Relaxed structures from a DFT study of these cases:
- solid Mg(tmeda)(hfac)2; molecular crystal, 2 formula units per primitive cell
- gaseous Mg(tmeda)(hfac)2; 2 formula units per primitive cell

They can include metastable forms, forms that only their symmetry keeps from distorting, and reference structures, such as a clean host or a free molecule. Many lattices were held, and may come from another functional.

The crystal (MgC16H18N2O4F12), relaxed in rev-vdW-DF2 with the lattice free:
{"group": "C2/c", "cell": {"a": 9.061, "b": 14.535, "c": 17.613, "beta": 102.44}, "sites": [["C", "8f", 0.0554, 0.2706, 0.8739], ["C", "8f", 0.0645, 0.0022, 0.3945], ["C", "8f", 0.0825, 0.074, 0.2715], ["C", "8f", 0.0853, 0.2604, 0.6059], ["C", "8f", 0.1589, 0.3495, 0.9123], ["C", "8f", 0.1652, 0.3194, 0.3898], ["C", "8f", 0.1861, 0.1907, 0.6389], ["C", "8f", 0.2155, 0.4767, 0.158], ["F", "8f", 0.0471, 0.3364, 0.3299], ["F", "8f", 0.1117, 0.3905, 0.9724], ["F", "8f", 0.1297, 0.2431, 0.4275], ["F", "8f", 0.1653, 0.4166, 0.8585], ["F", "8f", 0.1756, 0.3916, 0.4407], ["F", "8f", 0.197, 0.1805, 0.06], ["H", "8f", 0.0578, 0.0146, 0.1181], ["H", "8f", 0.0878, 0.0614, 0.929], ["H", "8f", 0.107, 0.1378, 0.3063], ["H", "8f", 0.115, 0.3058, 0.5626], ["H", "8f", 0.1227, 0.06, 0.4295], ["H", "8f", 0.1572, 0.0737, 0.2298], ["H", "8f", 0.1578, 0.4659, 0.6222], ["H", "8f", 0.1717, 0.4705, 0.2113], ["H", "8f", 0.1912, 0.4125, 0.1247], ["Mg", "4e", 0, 0.1242, 0.75], ["N", "8f", 0.1192, 0.0086, 0.8217], ["O", "8f", 0.1092, 0.2237, 0.8259], ["O", "8f", 0.1694, 0.1317, 0.6889]]}

A free molecule (16 C, 12 F, 18 H, 1 Mg, 2 N and 4 O atoms), relaxed in rev-vdW-DF2:
53
pbc="F F F"
H 3.221 -2.983 0.867
H 1.909 3.658 -1.732
H -2.085 1.403 3.328
H -0.412 1.709 2.747
H -0.928 0.04 3.095
H -2.946 2.581 1.406
H -1.269 2.876 0.841
H -2.44 2.112 -0.255
H -2.623 -2.023 -2.534
H -0.833 -1.872 -2.537
H -1.835 -0.404 -2.628
H -2.492 -3.297 -0.489
H -0.705 -3.136 -0.508
H -1.613 -2.645 0.938
H -2.548 -0.963 1.871
H -3.745 0.314 1.559
H -3.171 0.21 -0.907
H -3.841 -1.312 -0.28
F 2.627 -2.907 -2.744
F 3.861 -1.146 -2.285
F 4.245 -3.052 -1.265
F 2.751 -3.405 3.159
F 1.544 -1.784 4.016
F 0.56 -3.575 3.208
F 2.55 3.588 1.871
F 3.972 2.177 0.964
F 3.514 4.073 -0.044
F 0.635 3.85 -3.73
F -0.336 1.943 -4.22
F -1.424 3.461 -3.062
O 1.34 -1.038 -1.088
O 0.439 -1.271 1.547
O 1.313 1.387 0.64
O -0.418 1.274 -1.55
C 2.389 -2.322 0.64
C 1.389 2.819 -1.278
C 2.244 -1.812 -0.661
C 1.453 -2.023 1.639
C 1.804 2.345 -0.022
C 0.288 2.252 -1.932
C 3.262 -2.238 -1.739
C 1.596 -2.702 3.015
C 2.974 3.058 0.687
C -0.196 2.886 -3.251
C -1.259 1.01 2.703
C -2.117 2.178 0.791
C -1.767 -1.408 -2.193
C -1.639 -2.673 -0.158
C -2.792 -0.125 1.199
C -2.966 -0.632 -0.228
N -1.688 0.858 1.296
N -1.742 -1.31 -0.718
Mg -0.051 -0.007 0.009

A free molecule (16 C, 12 F, 18 H, 1 Mg, 2 N and 4 O atoms), relaxed in rev-vdW-DF2:
53
pbc="F F F"
H -3.205 0.263 3.126
H 2.848 -3.283 1.104
H 2.452 3.346 -0.353
H 2.348 2.069 0.907
H 0.909 3.048 0.53
H 3.268 1.701 -1.92
H 3.155 0.439 -0.65
H 2.348 0.184 -2.212
H -2.124 -0.569 -3.535
H -2.262 -1.345 -1.921
H -0.717 -1.425 -2.802
H -2.066 2.209 -1.138
H -2.888 1.51 -2.576
H -3.018 0.719 -0.972
H -0.086 2.931 -1.501
H 1.253 2.794 -2.662
H 0.485 0.446 -3.228
H -0.724 1.69 -3.617
F -3.921 -1.993 3.113
F -3.888 -2.617 1.006
F -2.293 -3.267 2.373
F -3.023 2.568 3.673
F -1.044 3.329 3.102
F -2.746 3.562 1.731
F 3.532 -0.398 3.217
F 1.748 -1.346 4.086
F 3.38 -2.589 3.304
F 2.791 -4.539 -0.913
F 0.954 -4.094 -2.03
F 2.811 -3.015 -2.497
O -1.464 -1.212 0.69
O -0.929 1.509 1.028
O 1.278 -0.369 1.524
O 0.926 -1.536 -0.991
C -2.48 0.22 2.318
C 2.216 -2.451 0.807
C -2.264 -0.993 1.643
C -1.803 1.386 1.935
C 1.981 -1.401 1.71
C 1.681 -2.419 -0.488
C -3.102 -2.224 2.05
C -2.161 2.714 2.631
C 2.668 -1.448 3.091
C 2.064 -3.538 -1.477
C 1.799 2.574 0.099
C 2.607 0.94 -1.461
C -1.589 -0.794 -2.591
C -2.345 1.274 -1.64
C 0.598 2.214 -1.98
C -0.196 1.187 -2.781
N 1.391 1.571 -0.907
N -1.153 0.45 -1.922
Mg 0.003 0.023 -0.032
